Relaxed structures from a DFT study of these cases:
- Zr in place of one Si atom in the top plane of the Si-terminated tetragonal MoSi2(112) surface
- Zr in place of one Si atom 0.5 Å below the Si-terminated tetragonal MoSi2(112) surface
- Zr in place of one Si atom 2.5 Å below the Si-terminated tetragonal MoSi2(112) surface
- Zr in place of one Si atom 4.4 Å below the Si-terminated tetragonal MoSi2(112) surface

They can include metastable forms, forms that only their symmetry keeps from distorting, and reference structures, such as a clean host or a free molecule. Many lattices were held, and may come from another functional. Learned potentials proposed many of the starting structures, and made any amorphous part.

A slab (20 Mo, 47 Si and 1 Zr atoms), relaxed in rev-vdW-DF2 with the first 20 atoms held:
68
Lattice="9.0932 0 0 -4.5466 9.0856 0 0 0 24" pbc="T T F"
Si 2.273 3.452 5.5
Si 6.82 3.452 5.5
Si -2.273 7.995 5.5
Si 2.273 7.995 5.5
Si 0 2.289 6.172
Si 4.546 2.289 6.172
Si 0 6.832 6.172
Si 4.546 6.832 6.172
Mo 2.273 1.168 6.82
Mo 6.82 1.168 6.82
Mo -2.273 5.711 6.82
Mo 2.273 5.711 6.82
Si 0 0.047 7.468
Si 4.546 0.047 7.468
Si 0 4.59 7.468
Si 4.546 4.59 7.468
Si 2.273 3.426 8.141
Si 6.82 3.426 8.141
Si -2.273 7.969 8.141
Si 2.273 7.969 8.141
Mo 0.001 2.294 8.794
Mo 4.546 2.294 8.794
Mo 0 6.837 8.792
Mo 4.547 6.836 8.792
Si 2.273 1.16 9.4
Si 6.82 1.163 9.405
Si -2.273 5.706 9.403
Si 2.273 5.706 9.399
Si 0 0.009 10.1
Si 4.548 0.008 10.1
Si -0.001 4.549 10.099
Si 4.547 4.549 10.098
Mo 6.819 3.424 10.744
Mo -2.274 7.963 10.747
Mo 2.273 7.965 10.745
Mo 2.272 3.423 10.752
Si 0.001 2.307 11.433
Si 4.546 2.307 11.433
Si 0.003 6.846 11.427
Si 4.547 6.847 11.429
Si 2.274 1.148 12.057
Si 6.82 1.145 12.081
Si -2.274 5.673 12.078
Si 2.272 5.681 12.058
Mo 4.554 0.018 12.714
Mo 9.08 0.022 12.716
Mo -0.006 4.558 12.726
Mo 4.552 4.557 12.725
Si 2.27 3.41 13.338
Si 6.819 3.387 13.307
Si -2.262 7.932 13.297
Si 2.282 7.957 13.31
Si 0.007 2.32 14.245
Si 4.528 2.317 14.236
Si -0.018 6.822 14.154
Si 4.526 6.823 14.154
Mo 2.268 1.056 14.577
Mo 6.815 1.124 14.647
Mo -2.274 5.618 14.649
Mo 2.273 5.666 14.602
Si 4.476 0.024 15.316
Si 9.042 0.03 15.318
Si 0.012 4.602 15.371
Si 4.51 4.595 15.367
Si 6.788 3.337 15.789
Si -2.54 7.853 15.761
Si 2.001 7.859 15.781
Zr 2.247 3.199 16.112

A slab (20 Mo, 47 Si and 1 Zr atoms), relaxed in rev-vdW-DF2 with the first 20 atoms held:
68
Lattice="9.0932 0 0 -4.5466 9.0856 0 0 0 24" pbc="T T F"
Si 2.273 3.452 5.5
Si 6.82 3.452 5.5
Si -2.273 7.995 5.5
Si 2.273 7.995 5.5
Si 0 2.289 6.172
Si 4.546 2.289 6.172
Si 0 6.832 6.172
Si 4.546 6.832 6.172
Mo 2.273 1.168 6.82
Mo 6.82 1.168 6.82
Mo -2.273 5.711 6.82
Mo 2.273 5.711 6.82
Si 0 0.047 7.468
Si 4.546 0.047 7.468
Si 0 4.59 7.468
Si 4.546 4.59 7.468
Si 2.273 3.426 8.141
Si 6.82 3.426 8.141
Si -2.273 7.969 8.141
Si 2.273 7.969 8.141
Mo 0 2.294 8.787
Mo 4.547 2.292 8.801
Mo 0 6.838 8.799
Mo 4.547 6.836 8.795
Si 2.275 1.162 9.401
Si 6.818 1.162 9.401
Si -2.272 5.708 9.408
Si 2.272 5.708 9.408
Si 0 0 10.089
Si 4.547 0.004 10.103
Si 4.547 4.542 10.092
Si 0 4.558 10.1
Mo 2.274 3.426 10.76
Mo 6.819 3.426 10.761
Mo -2.28 7.971 10.758
Mo 2.28 7.971 10.758
Si 0 2.304 11.357
Si 4.546 2.306 11.425
Si 4.548 6.819 11.415
Si 0 6.851 11.445
Si 2.29 1.15 12.082
Si 6.804 1.149 12.081
Si -2.27 5.69 12.078
Si 2.27 5.69 12.078
Mo 4.546 0.014 12.726
Mo 4.547 4.54 12.73
Mo -0.001 4.553 12.692
Mo -4.546 9.083 12.691
Si -2.243 7.952 13.338
Si 2.247 7.952 13.337
Si 2.254 3.44 13.384
Si 6.835 3.439 13.383
Si 0 2.107 13.868
Si 4.546 2.284 14.132
Si 4.542 6.854 14.168
Si -0.002 6.787 14.353
Mo -2.316 5.681 14.645
Mo 2.313 5.682 14.644
Mo 2.267 1.156 14.669
Mo 6.826 1.157 14.666
Si 4.529 0.016 15.314
Si 9.068 0.013 15.306
Si 4.544 4.632 15.315
Zr -0.011 4.11 15.473
Si -2.424 7.895 15.859
Si 2.239 7.901 15.865
Si 2.587 3.372 15.963
Si 6.493 3.369 15.969

A slab (20 Mo, 47 Si and 1 Zr atoms), relaxed in rev-vdW-DF2 with the first 20 atoms held:
68
Lattice="9.0932 0 0 -4.5466 9.0856 0 0 0 24" pbc="T T F"
Si 2.273 3.452 5.5
Si 6.82 3.452 5.5
Si -2.273 7.995 5.5
Si 2.273 7.995 5.5
Si 0 2.289 6.172
Si 4.546 2.289 6.172
Si 0 6.832 6.172
Si 4.546 6.832 6.172
Mo 2.273 1.168 6.82
Mo 6.82 1.168 6.82
Mo -2.273 5.711 6.82
Mo 2.273 5.711 6.82
Si 0 0.047 7.468
Si 4.546 0.047 7.468
Si 0 4.59 7.468
Si 4.546 4.59 7.468
Si 2.273 3.426 8.141
Si 6.82 3.426 8.141
Si -2.273 7.969 8.141
Si 2.273 7.969 8.141
Mo 0 2.296 8.79
Mo 4.547 2.295 8.799
Mo 0 6.834 8.79
Mo 4.547 6.834 8.79
Si 2.273 1.162 9.405
Si 6.82 1.162 9.405
Si -2.275 5.701 9.4
Si 2.275 5.701 9.4
Si 0.001 0.002 10.096
Si 4.547 0.015 10.095
Si 0.001 4.55 10.125
Si 4.547 4.546 10.095
Mo -2.275 7.97 10.741
Mo 2.276 7.97 10.74
Mo 2.262 3.421 10.756
Mo 6.832 3.421 10.757
Si 0 2.298 11.4
Si 0 6.845 11.383
Si 4.547 6.832 11.42
Si 4.546 2.317 11.456
Si 2.296 1.14 12.095
Si 6.799 1.14 12.095
Si -2.259 5.686 12.058
Si 2.258 5.686 12.057
Mo 0.002 0.006 12.708
Mo 4.546 4.57 12.691
Mo 0.001 9.082 12.703
Mo -0.001 4.535 12.77
Si 2.393 3.413 13.34
Si 6.697 3.411 13.338
Si -2.305 7.952 13.33
Si 2.309 7.953 13.33
Si 0.002 6.813 13.917
Si 0.004 2.16 13.991
Si 4.547 6.839 14.227
Si 4.549 2.347 14.448
Mo -2.295 5.701 14.611
Mo 2.297 5.699 14.611
Mo 2.255 1.118 14.665
Mo 6.84 1.118 14.661
Si 4.549 4.607 15.347
Si 4.546 9.047 15.321
Si 0.006 9.078 15.297
Si -1.431 3.461 15.588
Si 1.451 3.456 15.603
Si -2.183 7.909 15.865
Si 2.196 7.91 15.868
Zr 0.011 5.775 16.281

A slab (20 Mo, 47 Si and 1 Zr atoms), relaxed in rev-vdW-DF2 with the first 20 atoms held:
68
Lattice="9.0932 0 0 -4.5466 9.0856 0 0 0 24" pbc="T T F"
Si 2.273 3.452 5.5
Si 6.82 3.452 5.5
Si -2.273 7.995 5.5
Si 2.273 7.995 5.5
Si 0 2.289 6.172
Si 4.546 2.289 6.172
Si 0 6.832 6.172
Si 4.546 6.832 6.172
Mo 2.273 1.168 6.82
Mo 6.82 1.168 6.82
Mo -2.273 5.711 6.82
Mo 2.273 5.711 6.82
Si 0 0.047 7.468
Si 4.546 0.047 7.468
Si 0 4.59 7.468
Si 4.546 4.59 7.468
Si 2.273 3.426 8.141
Si 6.82 3.426 8.141
Si -2.273 7.969 8.141
Si 2.273 7.969 8.141
Mo -0.002 2.3 8.788
Mo 4.55 2.3 8.786
Mo 0.005 6.831 8.801
Mo 4.542 6.83 8.802
Si 2.274 1.168 9.398
Si 6.821 1.152 9.395
Si -2.273 5.694 9.393
Si 2.273 5.704 9.414
Si -0.003 0.015 10.094
Si 4.554 0.017 10.088
Si 0.007 4.553 10.107
Si 4.538 4.551 10.105
Mo -2.271 7.975 10.664
Mo 2.268 3.414 10.758
Mo 6.822 3.413 10.751
Mo 2.272 7.953 10.757
Si 0.002 2.304 11.439
Si 4.544 2.308 11.439
Si -0.018 6.859 11.465
Si 4.575 6.852 11.468
Si -2.28 5.536 12.031
Si 2.274 1.133 12.074
Si 6.824 1.134 12.078
Si 2.276 5.676 12.097
Mo 9.049 0.044 12.692
Mo 4.598 0.068 12.676
Mo 4.536 4.537 12.739
Mo 0.007 4.549 12.752
Si 2.269 3.38 13.341
Si 2.289 7.922 13.332
Si 6.812 3.366 13.37
Zr -2.233 7.803 13.4
Si -0.018 2.254 14.178
Si 4.542 2.255 14.206
Si 0.017 6.7 14.418
Si 4.501 6.773 14.376
Mo 2.261 1.134 14.681
Mo 6.818 1.063 14.653
Mo 2.277 5.631 14.66
Mo -2.291 5.492 14.804
Si 9.069 0.024 15.339
Si -0.148 9.051 15.305
Si 0.007 4.43 15.385
Si 4.491 4.457 15.356
Si 1.966 7.856 15.827
Si 6.732 3.244 15.887
Si 2.218 3.294 15.877
Si -2.743 7.793 16.141

A slab (20 Mo, 47 Si and 1 Zr atoms), relaxed in rev-vdW-DF2 with the first 20 atoms held:
68
Lattice="9.0932 0 0 -4.5466 9.0856 0 0 0 24" pbc="T T F"
Si 2.273 3.452 5.5
Si 6.82 3.452 5.5
Si -2.273 7.995 5.5
Si 2.273 7.995 5.5
Si 0 2.289 6.172
Si 4.546 2.289 6.172
Si 0 6.832 6.172
Si 4.546 6.832 6.172
Mo 2.273 1.168 6.82
Mo 6.82 1.168 6.82
Mo -2.273 5.711 6.82
Mo 2.273 5.711 6.82
Si 0 0.047 7.468
Si 4.546 0.047 7.468
Si 0 4.59 7.468
Si 4.546 4.59 7.468
Si 2.273 3.426 8.141
Si 6.82 3.426 8.141
Si -2.273 7.969 8.141
Si 2.273 7.969 8.141
Mo -0.003 2.301 8.785
Mo 4.55 2.3 8.789
Mo 0.006 6.83 8.803
Mo 4.543 6.83 8.802
Si 2.272 1.169 9.399
Si 6.82 1.153 9.395
Si -2.274 5.694 9.392
Si 2.274 5.704 9.415
Si -0.006 0.018 10.087
Si 4.552 0.015 10.094
Si 0.01 4.55 10.107
Si 4.54 4.552 10.109
Mo -2.274 7.976 10.662
Mo 2.277 3.414 10.759
Mo 6.818 3.412 10.751
Mo 2.277 7.952 10.757
Si 0.002 2.308 11.438
Si 4.543 2.303 11.442
Si -0.027 6.852 11.468
Si 4.564 6.858 11.465
Si -2.265 5.53 12.027
Si 2.274 1.13 12.075
Si 6.814 1.134 12.079
Si 2.274 5.675 12.099
Mo 4.588 0.04 12.691
Mo 9.04 0.07 12.675
Mo 0.011 4.539 12.745
Mo 4.542 4.547 12.75
Si 2.279 3.377 13.34
Si 2.262 7.923 13.332
Si 6.825 3.365 13.373
Zr -2.323 7.792 13.392
Si 0.004 2.253 14.205
Si 4.561 2.25 14.182
Si 4.529 6.698 14.44
Si 0.045 6.773 14.368
Mo 2.287 1.127 14.68
Mo 6.823 1.062 14.655
Mo 2.271 5.63 14.66
Mo -2.257 5.489 14.81
Si 4.574 0.017 15.334
Si -4.4 9.05 15.309
Si 4.53 4.42 15.381
Si 0.049 4.459 15.364
Si 2.577 7.855 15.829
Si 6.888 3.242 15.889
Si 2.281 3.289 15.875
Si -1.807 7.792 16.131

A slab (20 Mo, 47 Si and 1 Zr atoms), relaxed in rev-vdW-DF2 with the first 20 atoms held:
68
Lattice="9.0932 0 0 -4.5466 9.0856 0 0 0 24" pbc="T T F"
Si 2.273 3.452 5.5
Si 6.82 3.452 5.5
Si -2.273 7.995 5.5
Si 2.273 7.995 5.5
Si 0 2.289 6.172
Si 4.546 2.289 6.172
Si 0 6.832 6.172
Si 4.546 6.832 6.172
Mo 2.273 1.168 6.82
Mo 6.82 1.168 6.82
Mo -2.273 5.711 6.82
Mo 2.273 5.711 6.82
Si 0 0.047 7.468
Si 4.546 0.047 7.468
Si 0 4.59 7.468
Si 4.546 4.59 7.468
Si 2.273 3.426 8.141
Si 6.82 3.426 8.141
Si -2.273 7.969 8.141
Si 2.273 7.969 8.141
Mo -0.001 2.299 8.791
Mo 4.549 2.299 8.787
Mo 0.002 6.835 8.797
Mo 4.545 6.835 8.794
Si 2.275 1.16 9.402
Si 6.82 1.158 9.396
Si -2.271 5.702 9.4
Si 2.272 5.705 9.407
Si 0 0.015 10.091
Si 4.551 0.012 10.09
Si 0.003 4.557 10.103
Si 4.542 4.552 10.099
Mo 2.272 3.416 10.749
Mo -2.272 7.965 10.719
Mo 2.271 7.955 10.749
Mo 6.819 3.426 10.757
Si 0.009 2.306 11.431
Si 4.543 2.296 11.419
Si 4.583 6.849 11.435
Si -0.029 6.863 11.47
Si 2.273 1.129 12.077
Si 6.829 1.131 12.068
Si -2.28 5.612 12.062
Si 2.264 5.673 12.072
Mo 9.05 0.033 12.685
Mo 4.601 0.073 12.683
Mo 4.539 4.54 12.736
Mo 0.009 4.553 12.741
Si 2.274 3.391 13.329
Si 6.833 3.353 13.33
Si 2.265 7.927 13.312
Zr -2.238 7.89 13.594
Si 4.426 6.764 14.089
Si -0.016 2.276 14.172
Si 4.564 2.266 14.173
Si 0.014 6.71 14.388
Mo 6.847 1.032 14.649
Mo 2.282 1.243 14.675
Mo -2.305 5.462 14.748
Mo 2.263 5.636 14.65
Si 0.088 0.044 15.327
Si 4.387 0.012 15.343
Si 4.466 4.497 15.347
Si -0.052 4.446 15.376
Si 6.579 3.202 15.843
Si 1.98 7.862 15.796
Si 2.092 3.343 15.89
Si -3.445 7.136 16.249

A slab (20 Mo, 47 Si and 1 Zr atoms), relaxed in rev-vdW-DF2 with the first 20 atoms held:
68
Lattice="9.0932 0 0 -4.5466 9.0856 0 0 0 24" pbc="T T F"
Si 2.273 3.452 5.5
Si 6.82 3.452 5.5
Si -2.273 7.995 5.5
Si 2.273 7.995 5.5
Si 0 2.289 6.172
Si 4.546 2.289 6.172
Si 0 6.832 6.172
Si 4.546 6.832 6.172
Mo 2.273 1.168 6.82
Mo 6.82 1.168 6.82
Mo -2.273 5.711 6.82
Mo 2.273 5.711 6.82
Si 0 0.047 7.468
Si 4.546 0.047 7.468
Si 0 4.59 7.468
Si 4.546 4.59 7.468
Si 2.273 3.426 8.141
Si 6.82 3.426 8.141
Si -2.273 7.969 8.141
Si 2.273 7.969 8.141
Mo 0.001 2.294 8.782
Mo 4.546 2.283 8.792
Mo 0.001 6.823 8.794
Mo 4.546 6.842 8.785
Si 2.243 1.172 9.417
Si 6.852 1.172 9.417
Si -2.269 5.702 9.398
Si 2.269 5.702 9.399
Si 0.002 0.017 10.115
Si 4.548 0.004 10.072
Si -0.001 4.522 10.108
Si 4.546 4.545 10.085
Mo 2.315 3.455 10.741
Mo 6.775 3.456 10.739
Mo -2.265 7.95 10.74
Mo 2.265 7.951 10.741
Si 4.545 2.304 11.425
Si 4.549 6.798 11.387
Si 0.002 6.865 11.403
Zr -0.004 2.316 11.892
Si 2.368 1.074 12.068
Si 6.721 1.074 12.07
Si -2.291 5.701 12.081
Si 2.292 5.7 12.08
Mo 4.545 0.015 12.734
Mo 4.547 4.542 12.722
Mo 4.547 8.914 12.74
Mo 0 4.753 12.782
Si 2.234 3.424 13.333
Si 6.858 3.425 13.332
Si -2.275 7.918 13.324
Si 2.286 7.916 13.323
Si 4.545 2.306 14.183
Si 4.537 6.783 14.192
Si -0.013 6.883 14.225
Mo 2.253 1.119 14.635
Mo 6.837 1.12 14.636
Si 0.001 2.332 14.74
Mo -2.264 5.642 14.673
Mo 2.265 5.64 14.672
Si 4.511 0.054 15.344
Si 4.545 4.556 15.313
Si 4.502 9.017 15.34
Si -0.001 4.623 15.39
Si 6.705 3.317 15.847
Si -2.412 7.877 15.808
Si 2.081 7.871 15.804
Si 2.38 3.317 15.851
